Relaxed structures: P-62m Pd2Si(10-10) on Fm-3m TaC(100)

4 cells of Pd2Si(10-10) on 9 of TaC(100), with [0001] along [01-3]; the film is strained by +2.6% and −3.6% in the plane and +1.0% along its normal. The learned potential PET-MAD placed the film on the substrate, for up to three pairs of terminations. DFT then relaxed up to 6 Å on each side of the interface, with the rest of the substrate held and the rest of the film rigid, and the same atoms of each slab alone.

The interface (54 C, 72 Pd, 36 Si and 54 Ta atoms), relaxed in r2SCAN+rVV10:
216
Lattice="3.1504 6.3008 0 -12.6015 3.1504 0 0 0 43.2" pbc="T T F"
C -12.598 3.153 7.297
C -9.447 3.153 7.297
C -6.297 3.153 7.297
C -3.147 3.153 7.297
C 0.004 3.153 7.297
C -9.447 6.303 7.297
C -6.297 6.303 7.297
C -3.147 6.303 7.297
C 0.004 6.303 7.297
Ta -4.721 1.579 7.52
Ta -1.571 1.579 7.52
Ta -11.022 4.73 7.52
Ta -7.872 4.73 7.52
Ta -4.721 4.73 7.52
Ta -1.571 4.73 7.52
Ta 1.579 4.73 7.52
Ta -7.872 7.88 7.52
Ta -4.721 7.88 7.52
C -4.725 1.576 9.578
C -1.574 1.576 9.578
C -11.026 4.726 9.578
C -7.875 4.726 9.578
C -4.725 4.726 9.578
C -1.575 4.726 9.578
C 1.576 4.726 9.578
C -7.875 7.876 9.578
C -4.725 7.876 9.578
Ta 0 0 9.657
Ta -9.451 3.15 9.657
Ta -6.3 3.15 9.657
Ta -3.15 3.15 9.657
Ta 0 3.15 9.657
Ta -9.451 6.301 9.657
Ta -6.3 6.301 9.657
Ta -3.15 6.301 9.657
Ta 0 6.301 9.657
C 0 0 11.829
Ta -4.726 1.575 11.829
Ta -1.575 1.575 11.829
C -9.451 3.15 11.829
C -6.301 3.15 11.829
C -3.15 3.15 11.829
C 0 3.15 11.829
Ta -11.026 4.726 11.829
Ta -7.876 4.726 11.829
Ta -4.726 4.726 11.829
Ta -1.575 4.726 11.829
Ta 1.575 4.726 11.829
C -9.451 6.301 11.829
C -6.301 6.301 11.829
C -3.15 6.301 11.829
C 0 6.301 11.829
Ta -7.876 7.876 11.829
Ta -4.726 7.876 11.829
C -4.734 1.579 14.04
C -1.572 1.578 14.029
C -11.026 4.724 14.037
C -7.877 4.728 14.042
C -4.719 4.725 14.048
C -1.581 4.729 14.05
C 1.579 4.722 14.044
C -4.723 7.874 14.037
Ta -0.014 0.012 14.07
Ta -9.444 3.15 14.066
Ta -3.145 3.133 14.069
Ta -0.004 3.147 14.065
Ta -6.31 3.162 14.069
Ta -9.446 6.292 14.082
Ta -6.304 6.301 14.065
Ta -3.152 6.306 14.074
Ta 0.003 6.308 14.059
C -7.881 7.884 14.055
Ta -4.7 1.556 16.244
Ta -1.589 1.569 16.224
Ta -11.021 4.716 16.24
Ta -4.737 7.904 16.24
C -6.293 3.149 16.287
C 0.003 3.145 16.271
C -9.454 3.155 16.282
C -3.155 3.168 16.296
Ta -7.888 4.729 16.256
Ta -4.743 4.735 16.252
Ta -1.567 4.72 16.289
Ta 1.56 4.741 16.252
C -9.461 6.308 16.315
C -6.298 6.299 16.271
C -3.156 6.302 16.296
C -0.006 6.29 16.262
Ta -7.852 7.853 16.269
C -9.441 9.437 16.304
C -1.558 1.558 18.439
Ta -6.288 3.131 18.397
Ta -3.203 3.126 18.426
Ta 0.009 3.109 18.385
Ta -9.473 3.183 18.428
Ta -9.488 6.309 18.42
Ta -6.28 6.302 18.4
Ta -3.139 6.345 18.41
Ta 0.031 6.355 18.398
Ta -9.442 9.446 18.419
C -11.04 4.742 18.523
C -7.871 4.717 18.547
C -1.602 4.731 18.546
C 1.564 4.735 18.543
C -4.718 7.879 18.456
C -4.74 1.587 18.643
C -4.707 4.742 18.554
C -7.875 7.86 18.699
Si -1.711 4.254 20.504
Pd -1.417 1.737 20.554
Pd -6.914 4.736 20.634
Pd 0.677 4.668 20.586
Pd -5.059 7.823 20.565
Pd -11.149 4.87 20.789
Pd -4.027 4.895 20.763
Si -7.412 7.248 20.757
Si -0.405 7.083 20.991
Pd -5.526 2.079 21.056
Si -9.092 3.794 21.078
Pd -9.356 8.502 21.19
Pd -8.875 5.911 22.334
Pd -1.817 5.815 22.405
Pd -3.267 2.731 22.623
Pd -0.558 3.283 22.647
Si -5.395 3.975 22.635
Si 1.704 3.97 22.65
Si -3.847 7.066 22.601
Si 0.075 0.918 22.68
Pd -6.116 6.359 22.707
Pd -10.352 2.751 22.849
Pd -7.627 3.163 22.803
Pd 0.988 6.364 22.779
Pd -5.443 1.926 24.125
Pd -3.866 5.1 24.124
Pd -10.926 5.169 24.129
Pd -9.414 8.233 24.173
Si -8.949 3.934 24.624
Si -1.858 3.925 24.564
Si -7.372 7.074 24.605
Si -0.293 7.101 24.619
Pd -0.966 1.481 24.875
Pd -6.474 4.577 24.907
Pd 0.579 4.568 24.902
Pd -4.872 7.65 24.928
Pd -10.86 3.022 26.114
Pd -3.772 3.022 26.114
Pd -9.285 6.172 26.114
Pd -2.196 6.172 26.114
Si -6.196 2.34 26.438
Si 0.892 2.34 26.438
Si -4.621 5.49 26.438
Si 2.467 5.49 26.438
Pd -8.218 3.541 26.822
Pd -1.129 3.541 26.822
Pd -6.643 6.691 26.822
Pd 0.446 6.691 26.822
Pd -0.472 1.109 28.321
Pd -4.877 1.614 28.324
Si -2.627 2.37 28.323
Pd -5.985 4.259 28.321
Pd 1.103 4.259 28.321
Pd -10.39 4.764 28.324
Pd -3.302 4.764 28.324
Si -8.14 5.521 28.323
Si -1.051 5.521 28.323
Pd -4.41 7.41 28.321
Pd -8.815 7.915 28.324
Si -6.564 8.671 28.323
Pd -8.216 3.538 29.823
Pd -1.127 3.538 29.823
Pd -6.641 6.688 29.823
Pd 0.448 6.688 29.823
Si -6.196 2.34 30.21
Si 0.892 2.34 30.21
Si -4.621 5.49 30.21
Si 2.468 5.49 30.21
Pd -10.857 3.021 30.534
Pd -3.768 3.021 30.534
Pd -9.282 6.172 30.534
Pd -2.193 6.172 30.534
Pd -0.972 1.421 31.705
Pd -6.485 4.572 31.705
Pd 0.603 4.572 31.705
Pd -4.91 7.722 31.705
Si -8.969 3.949 32.047
Si -1.881 3.949 32.047
Si -7.394 7.1 32.047
Si -0.305 7.1 32.047
Pd -5.459 1.97 32.478
Pd -10.972 5.12 32.478
Pd -3.884 5.12 32.478
Pd -9.397 8.271 32.478
Pd -7.641 3.21 33.852
Pd -0.553 3.21 33.852
Pd -6.066 6.36 33.852
Pd 1.022 6.36 33.852
Si 0.109 0.83 34.022
Pd -10.373 2.75 34.031
Pd -3.284 2.75 34.031
Si -5.404 3.981 34.022
Si 1.684 3.981 34.022
Pd -8.798 5.901 34.031
Pd -1.709 5.901 34.031
Si -3.829 7.131 34.022
Pd -5.551 2.035 35.513
Pd -11.064 5.186 35.513
Pd -3.976 5.186 35.513
Pd -9.489 8.336 35.513
Si -9.026 3.963 35.739
Si -1.938 3.963 35.739
Si -7.451 7.114 35.739
Si -0.363 7.114 35.739
Pd -1.324 1.651 35.984
Pd -6.837 4.802 35.984
Pd 0.251 4.802 35.984
Pd -5.262 7.952 35.984

The strained slab of P-62m Pd2Si(10-10) alone (72 Pd and 36 Si atoms), relaxed in r2SCAN+rVV10:
108
Lattice="3.1504 6.3008 0 -12.6015 3.1504 0 0 0 28.8" pbc="T T F"
Pd -1.352 1.682 6.734
Pd -6.868 4.833 6.734
Pd 0.223 4.832 6.734
Pd -5.288 7.981 6.734
Si -9.058 4.001 6.97
Si -1.968 4.004 6.97
Si -7.479 7.159 6.968
Si -0.392 7.156 6.969
Pd -5.575 2.057 7.184
Pd -11.092 5.202 7.184
Pd -4.001 5.207 7.184
Pd -9.511 8.363 7.184
Pd -8.813 5.931 8.649
Si 0.075 0.855 8.664
Pd -10.387 2.78 8.669
Pd -3.3 2.781 8.661
Si -5.439 4.006 8.658
Si 1.649 4.006 8.653
Pd -1.724 5.931 8.659
Si -3.863 7.156 8.659
Pd -7.677 3.242 8.871
Pd -0.589 3.242 8.871
Pd -6.103 6.392 8.871
Pd 0.986 6.393 8.871
Pd -5.461 1.983 10.208
Pd -10.971 5.138 10.207
Pd -3.886 5.133 10.208
Pd -9.401 8.279 10.208
Si -8.987 3.948 10.686
Si -1.898 3.949 10.686
Si -7.412 7.097 10.685
Si -0.323 7.099 10.686
Pd -0.942 1.401 11.022
Pd -6.46 4.555 11.02
Pd 0.626 4.556 11.019
Pd -4.883 7.703 11.021
Pd -10.878 3.037 12.19
Pd -3.79 3.037 12.19
Pd -9.303 6.187 12.19
Pd -2.215 6.187 12.19
Si -6.214 2.355 12.515
Si 0.874 2.355 12.515
Si -4.639 5.505 12.515
Si 2.449 5.505 12.515
Pd -8.236 3.555 12.899
Pd -1.148 3.555 12.899
Pd -6.661 6.706 12.899
Pd 0.427 6.706 12.899
Pd -0.49 1.124 14.397
Pd -4.895 1.629 14.401
Si -2.645 2.385 14.399
Pd -6.004 4.274 14.397
Pd 1.085 4.274 14.397
Pd -10.409 4.779 14.401
Pd -3.32 4.779 14.401
Si -8.158 5.536 14.399
Si -1.069 5.536 14.399
Pd -4.428 7.425 14.397
Pd -8.833 7.93 14.401
Si -6.583 8.686 14.399
Pd -8.234 3.552 15.899
Pd -1.145 3.552 15.899
Pd -6.659 6.703 15.899
Pd 0.43 6.703 15.899
Si -6.214 2.355 16.286
Si 0.874 2.355 16.286
Si -4.639 5.505 16.286
Si 2.449 5.505 16.286
Pd -10.875 3.036 16.61
Pd -3.787 3.036 16.61
Pd -9.3 6.187 16.61
Pd -2.211 6.187 16.61
Pd -0.99 1.436 17.781
Pd -6.503 4.587 17.781
Pd 0.585 4.587 17.781
Pd -4.928 7.737 17.781
Si -8.987 3.964 18.123
Si -1.899 3.964 18.123
Si -7.412 7.115 18.123
Si -0.324 7.115 18.123
Pd -5.477 1.985 18.554
Pd -10.991 5.135 18.554
Pd -3.902 5.135 18.554
Pd -9.415 8.285 18.554
Pd -7.66 3.224 19.928
Pd -0.571 3.224 19.928
Pd -6.084 6.375 19.928
Pd 1.004 6.375 19.928
Si 0.091 0.845 20.098
Pd -10.391 2.765 20.107
Pd -3.303 2.765 20.107
Si -5.422 3.996 20.098
Si 1.666 3.996 20.098
Pd -8.816 5.916 20.107
Pd -1.728 5.916 20.107
Si -3.847 7.146 20.098
Pd -5.569 2.05 21.589
Pd -11.082 5.201 21.589
Pd -3.994 5.201 21.589
Pd -9.507 8.351 21.589
Si -9.045 3.978 21.815
Si -1.956 3.978 21.815
Si -7.469 7.128 21.815
Si -0.381 7.128 21.815
Pd -1.342 1.666 22.061
Pd -6.856 4.817 22.061
Pd 0.233 4.817 22.061
Pd -5.28 7.967 22.061

The strained slab of P-62m Pd2Si(10-10) alone (72 Pd and 36 Si atoms), relaxed in r2SCAN+rVV10:
108
Lattice="3.1504 6.3008 0 -12.6015 3.1504 0 0 0 28.8" pbc="T T F"
Pd -0.319 1.26 6.649
Pd -7.47 2.046 6.725
Pd -5.956 4.534 6.706
Pd 1.333 5.04 6.7
Si -10.875 3.378 7.088
Si -3.806 3.674 7.156
Si -9.308 6.965 7.158
Si -2.323 7.179 7.162
Pd -3.095 1.381 7.251
Pd -8.749 4.591 7.257
Pd -6.863 7.321 7.383
Pd -1.231 3.908 7.49
Pd -4.078 5.825 8.439
Pd -11.184 5.782 8.469
Si -1.044 1.884 8.798
Pd -5.751 2.709 8.794
Si -6.563 5.127 8.849
Pd -9.642 8.957 8.765
Si 0.519 4.988 8.869
Si -5.007 8.177 8.923
Pd -1.436 6.326 9.231
Pd -10.098 3.177 9.335
Pd -3.052 3.198 9.392
Pd -8.536 6.363 9.388
Pd -2.386 0.767 10.774
Pd 0.283 1.369 10.786
Si -4.559 2.028 10.843
Pd -7.872 3.925 10.816
Pd 1.841 4.373 10.814
Pd -5.208 4.544 10.794
Si -10.05 5.163 10.792
Si -2.945 5.194 10.777
Pd -3.657 7.515 10.809
Pd -0.82 3.995 10.879
Pd -6.336 7.141 10.892
Si -8.517 8.368 10.858
Pd -10.138 3.209 12.308
Pd -3.05 3.209 12.308
Pd -8.563 6.359 12.308
Pd -1.474 6.359 12.308
Si -1.03 2.011 12.695
Si -6.543 5.162 12.695
Si 0.545 5.162 12.695
Si -4.968 8.312 12.695
Pd -5.691 2.693 13.019
Pd -11.204 5.843 13.019
Pd -4.116 5.843 13.019
Pd -9.629 8.993 13.019
Pd -2.937 1.118 14.255
Pd -8.451 4.269 14.255
Pd -1.362 4.268 14.255
Pd -6.875 7.419 14.255
Si -10.875 3.586 14.579
Si -3.787 3.586 14.579
Si -9.3 6.737 14.579
Si -2.212 6.737 14.579
Pd -0.295 1.637 14.963
Pd -5.809 4.787 14.963
Pd 1.28 4.787 14.963
Pd -4.233 7.937 14.963
Si -1.792 0.467 16.464
Pd -5.151 2.355 16.461
Pd -9.556 2.861 16.465
Pd -2.468 2.861 16.465
Si -7.305 3.617 16.464
Si -0.217 3.617 16.464
Pd -10.664 5.506 16.461
Pd -3.576 5.506 16.461
Pd -7.981 6.011 16.465
Pd -0.893 6.011 16.465
Si -5.73 6.767 16.464
Pd -9.089 8.656 16.461
Pd -0.299 1.632 17.974
Pd -5.812 4.782 17.974
Pd 1.276 4.782 17.974
Pd -4.237 7.933 17.974
Si -10.865 3.584 18.331
Si -3.777 3.584 18.331
Si -9.29 6.735 18.331
Si -2.202 6.735 18.331
Pd -2.963 1.133 18.626
Pd -8.477 4.283 18.626
Pd -1.388 4.283 18.626
Pd -6.901 7.434 18.626
Pd -5.616 2.625 19.862
Pd -11.129 5.775 19.862
Pd -4.041 5.775 19.862
Pd -9.554 8.926 19.862
Si -0.922 1.966 20.264
Si -6.436 5.116 20.264
Si 0.653 5.116 20.264
Si -4.86 8.267 20.264
Pd -10.082 3.154 20.587
Pd -2.993 3.154 20.587
Pd -8.507 6.304 20.587
Pd -1.418 6.304 20.587
Pd -2.261 0.708 21.783
Pd -7.774 3.858 21.783
Pd -0.686 3.858 21.783
Pd -6.199 7.008 21.783
Si -4.425 1.96 22.042
Si -9.938 5.11 22.042
Si -2.849 5.11 22.042
Si -8.363 8.261 22.042
Pd 0.464 1.153 22.127
Pd -5.049 4.303 22.127
Pd 2.04 4.303 22.127
Pd -3.474 7.454 22.127

The interface (54 C, 72 Pd, 36 Si and 54 Ta atoms), relaxed in r2SCAN+rVV10:
216
Lattice="3.1504 6.3008 0 -12.6015 3.1504 0 0 0 43.2" pbc="T T F"
C -12.598 3.153 7.229
C -9.447 3.153 7.229
C -6.297 3.153 7.229
C -3.147 3.153 7.229
C 0.004 3.153 7.229
C -9.447 6.303 7.229
C -6.297 6.303 7.229
C -3.147 6.303 7.229
C 0.004 6.303 7.229
Ta -4.721 1.579 7.452
Ta -1.571 1.579 7.452
Ta -11.022 4.73 7.452
Ta -7.872 4.73 7.452
Ta -4.721 4.73 7.452
Ta -1.571 4.73 7.452
Ta 1.579 4.73 7.452
Ta -7.872 7.88 7.452
Ta -4.721 7.88 7.452
C -4.725 1.576 9.51
C -1.574 1.576 9.51
C -11.026 4.726 9.51
C -7.875 4.726 9.51
C -4.725 4.726 9.51
C -1.575 4.726 9.51
C 1.576 4.726 9.51
C -7.875 7.876 9.51
C -4.725 7.876 9.51
Ta 0 0 9.588
Ta -9.451 3.15 9.588
Ta -6.3 3.15 9.588
Ta -3.15 3.15 9.588
Ta 0 3.15 9.588
Ta -9.451 6.301 9.588
Ta -6.3 6.301 9.588
Ta -3.15 6.301 9.588
Ta 0 6.301 9.588
C 0 0 11.76
Ta -4.726 1.575 11.76
Ta -1.575 1.575 11.76
C -9.451 3.15 11.76
C -6.301 3.15 11.76
C -3.15 3.15 11.76
C 0 3.15 11.76
Ta -11.026 4.726 11.76
Ta -7.876 4.726 11.76
Ta -4.726 4.726 11.76
Ta -1.575 4.726 11.76
Ta 1.575 4.726 11.76
C -9.451 6.301 11.76
C -6.301 6.301 11.76
C -3.15 6.301 11.76
C 0 6.301 11.76
Ta -7.876 7.876 11.76
Ta -4.726 7.876 11.76
Ta -0.005 0.007 13.998
C -4.721 1.571 13.982
C -1.583 1.576 13.973
Ta -9.451 3.146 14.018
Ta 0.005 3.146 14.003
Ta -6.298 3.153 13.992
Ta -3.15 3.154 14.002
C -11.021 4.722 13.98
C -7.88 4.73 13.972
C -4.723 4.721 13.963
C -1.574 4.726 13.969
C 1.578 4.725 13.968
Ta -9.457 6.311 14.002
Ta -6.292 6.293 14.005
Ta -3.156 6.302 13.989
Ta 0.005 6.288 14.006
C -7.875 7.874 13.992
C -4.727 7.877 13.978
C 0.001 0.001 16.21
Ta -4.731 1.575 16.216
Ta -1.557 1.574 16.177
C -3.154 3.14 16.218
C -0.003 3.149 16.229
C -9.447 3.154 16.24
C -6.295 3.151 16.206
Ta -11.021 4.726 16.202
Ta -7.865 4.725 16.177
Ta -4.725 4.738 16.163
Ta -1.592 4.733 16.179
Ta 1.564 4.712 16.17
C -9.453 6.295 16.212
C -6.309 6.311 16.241
C -3.145 6.304 16.196
C -0.001 6.304 16.213
Ta -7.888 7.891 16.224
Ta -4.722 7.871 16.186
Ta -0.034 0.024 18.336
Ta -6.295 3.16 18.326
Ta -3.087 3.185 18.338
Ta -0.027 6.239 18.319
Ta -9.451 6.288 18.345
Ta -3.189 6.271 18.34
Ta -9.392 3.129 18.361
Ta -0.027 3.172 18.352
C -7.858 4.716 18.393
C -4.739 4.738 18.404
C 1.571 4.723 18.431
Ta -6.289 6.301 18.371
C -4.689 1.574 18.478
C -1.59 1.567 18.455
C -11.032 4.737 18.512
C -1.564 4.72 18.538
C -4.706 7.873 18.538
C -7.877 7.889 18.582
Si -4.511 2.053 20.413
Pd -7.879 4.582 20.51
Si -8.133 8.342 20.544
Pd -5.051 4.526 20.562
Pd 2.072 4.781 20.579
Pd -2.267 1.089 20.667
Pd 0.43 1.465 20.704
Pd -3.661 7.961 20.695
Si -2.772 5.422 20.894
Si -10.047 5.545 20.894
Pd -0.607 4.195 21.146
Pd -6.142 7.114 21.237
Pd -9.989 3.441 22.037
Pd -3.041 3.35 22.095
Pd -1.327 6.732 22.181
Pd -8.511 6.597 22.32
Si -6.5 5.163 22.539
Si 0.773 5.625 22.539
Si -0.969 2.205 22.571
Si -8 2.339 22.666
Pd -5.61 2.914 22.929
Pd 1.418 3.018 22.911
Pd -3.97 6.019 22.926
Pd -9.442 9.204 22.947
Pd -1.397 4.584 24.115
Pd -2.925 1.456 24.2
Pd -8.42 4.491 24.151
Pd -6.883 7.822 24.191
Si -10.805 3.903 24.434
Si -3.743 3.856 24.448
Si -9.287 7.04 24.532
Si -2.158 7.009 24.481
Pd -0.251 1.924 24.838
Pd -5.776 5.076 24.834
Pd 1.29 5.101 24.832
Pd -7.336 1.885 24.88
Si -1.757 0.761 26.359
Pd -5.116 2.65 26.356
Pd -9.521 3.156 26.36
Pd -2.433 3.156 26.36
Si -7.271 3.912 26.359
Si -0.182 3.912 26.359
Pd -10.629 5.801 26.356
Pd -3.541 5.801 26.356
Pd -7.946 6.306 26.36
Pd -0.857 6.306 26.36
Si -5.695 7.062 26.359
Pd -9.054 8.951 26.356
Pd -7.346 1.929 27.858
Pd -0.258 1.929 27.858
Pd -5.771 5.079 27.858
Pd 1.317 5.079 27.858
Si -10.84 3.881 28.245
Si -3.752 3.881 28.245
Si -9.265 7.032 28.245
Si -2.176 7.032 28.245
Pd -2.899 1.412 28.569
Pd -8.412 4.563 28.569
Pd -1.324 4.563 28.569
Pd -6.837 7.713 28.569
Pd -5.659 2.988 29.805
Pd 1.429 2.988 29.805
Pd -4.084 6.139 29.805
Pd 3.005 6.139 29.805
Si -8.084 2.306 30.129
Si -0.995 2.306 30.129
Si -6.508 5.457 30.129
Si 0.58 5.457 30.129
Pd -10.105 3.507 30.513
Pd -3.017 3.507 30.513
Pd -8.53 6.657 30.513
Pd -1.442 6.657 30.513
Pd -2.345 1.079 31.963
Pd 0.327 1.578 32.019
Si -4.513 2.34 31.991
Pd -7.858 4.229 31.963
Pd -0.77 4.229 31.963
Pd -5.186 4.728 32.019
Pd 1.902 4.728 32.019
Si -10.026 5.49 31.991
Si -2.938 5.49 31.991
Pd -6.283 7.38 31.963
Pd -3.611 7.879 32.019
Si -8.451 8.641 31.991
Pd -10.074 3.5 33.457
Pd -2.985 3.5 33.457
Pd -8.498 6.65 33.457
Pd -1.41 6.65 33.457
Si -8.141 2.194 33.893
Si -1.052 2.194 33.893
Si -6.565 5.344 33.893
Si 0.523 5.344 33.893
Pd -5.641 2.944 34.225
Pd 1.447 2.944 34.225
Pd -4.066 6.094 34.225
Pd 3.023 6.094 34.225
Pd -3.165 1.628 35.508
Pd -8.679 4.778 35.508
Pd -1.59 4.778 35.508
Pd -7.103 7.929 35.508
Si -10.955 3.958 35.688
Si -3.867 3.958 35.688
Si -9.38 7.108 35.688
Si -2.291 7.108 35.688
Pd -7.497 1.982 36.076
Pd -0.409 1.982 36.076
Pd -5.922 5.132 36.076
Pd 1.166 5.132 36.076

The strained slab of P-62m Pd2Si(10-10) alone (72 Pd and 36 Si atoms), relaxed in r2SCAN+rVV10:
108
Lattice="3.1504 6.3008 0 -12.6015 3.1504 0 0 0 28.8" pbc="T T F"
Pd 0.508 1.461 6.671
Pd -5.005 4.612 6.671
Pd 2.083 4.611 6.671
Pd -3.43 7.76 6.671
Si -4.371 2.25 6.797
Si -9.884 5.399 6.798
Si -2.795 5.399 6.798
Si -8.309 8.55 6.797
Pd -2.223 1.016 7.065
Pd -7.736 4.166 7.066
Pd -0.648 4.166 7.066
Pd -6.161 7.317 7.064
Pd -10.041 3.457 8.237
Pd -2.953 3.456 8.237
Pd -8.465 6.607 8.236
Pd -1.377 6.608 8.237
Si -7.951 2.256 8.557
Si -0.863 2.256 8.557
Si -6.376 5.408 8.557
Si 0.713 5.408 8.557
Pd -5.559 2.913 8.952
Pd -11.071 6.063 8.952
Pd -3.982 6.062 8.953
Pd -9.495 9.213 8.953
Pd -2.917 1.423 10.199
Pd -8.431 4.575 10.199
Pd -1.343 4.575 10.199
Pd -6.856 7.725 10.2
Si -10.818 3.876 10.499
Si -3.73 3.875 10.499
Si -9.243 7.025 10.498
Si -2.154 7.027 10.499
Pd -7.341 1.923 10.855
Pd -0.252 1.923 10.855
Pd -5.766 5.073 10.855
Pd 1.323 5.073 10.855
Si -1.75 0.76 12.373
Pd -5.109 2.649 12.37
Pd -9.514 3.154 12.374
Pd -2.425 3.154 12.374
Si -7.263 3.911 12.373
Si -0.175 3.911 12.373
Pd -10.622 5.8 12.37
Pd -3.534 5.799 12.37
Pd -7.939 6.305 12.374
Pd -0.85 6.305 12.374
Si -5.688 7.061 12.373
Pd -9.047 8.95 12.37
Pd -7.339 1.928 13.872
Pd -0.251 1.927 13.872
Pd -5.764 5.078 13.872
Pd 1.324 5.078 13.872
Si -10.833 3.88 14.259
Si -3.744 3.88 14.259
Si -9.257 7.031 14.259
Si -2.169 7.031 14.259
Pd -2.892 1.411 14.583
Pd -8.405 4.562 14.583
Pd -1.317 4.562 14.583
Pd -6.83 7.712 14.583
Pd -5.652 2.987 15.818
Pd 1.437 2.987 15.818
Pd -4.077 6.138 15.818
Pd 3.012 6.138 15.818
Si -8.076 2.305 16.142
Si -0.988 2.305 16.142
Si -6.501 5.455 16.142
Si 0.587 5.455 16.142
Pd -10.098 3.506 16.527
Pd -3.01 3.506 16.527
Pd -8.523 6.656 16.527
Pd -1.434 6.656 16.527
Pd -2.338 1.077 17.977
Pd 0.334 1.577 18.032
Si -4.506 2.339 18.005
Pd -7.851 4.228 17.977
Pd -0.763 4.228 17.977
Pd -5.179 4.727 18.032
Pd 1.909 4.727 18.032
Si -10.019 5.489 18.005
Si -2.93 5.489 18.005
Pd -6.276 7.378 17.977
Pd -3.604 7.877 18.032
Si -8.444 8.639 18.005
Pd -10.066 3.498 19.47
Pd -2.978 3.498 19.47
Pd -8.491 6.649 19.47
Pd -1.403 6.649 19.47
Si -8.133 2.192 19.907
Si -1.045 2.192 19.907
Si -6.558 5.343 19.907
Si 0.53 5.343 19.907
Pd -5.634 2.942 20.238
Pd 1.455 2.942 20.238
Pd -4.058 6.093 20.238
Pd 3.03 6.093 20.238
Pd -3.158 1.627 21.522
Pd -8.671 4.777 21.522
Pd -1.583 4.777 21.522
Pd -7.096 7.928 21.522
Si -10.948 3.957 21.702
Si -3.859 3.957 21.702
Si -9.373 7.107 21.702
Si -2.284 7.107 21.702
Pd -7.49 1.981 22.09
Pd -0.402 1.981 22.09
Pd -5.915 5.131 22.09
Pd 1.173 5.131 22.09
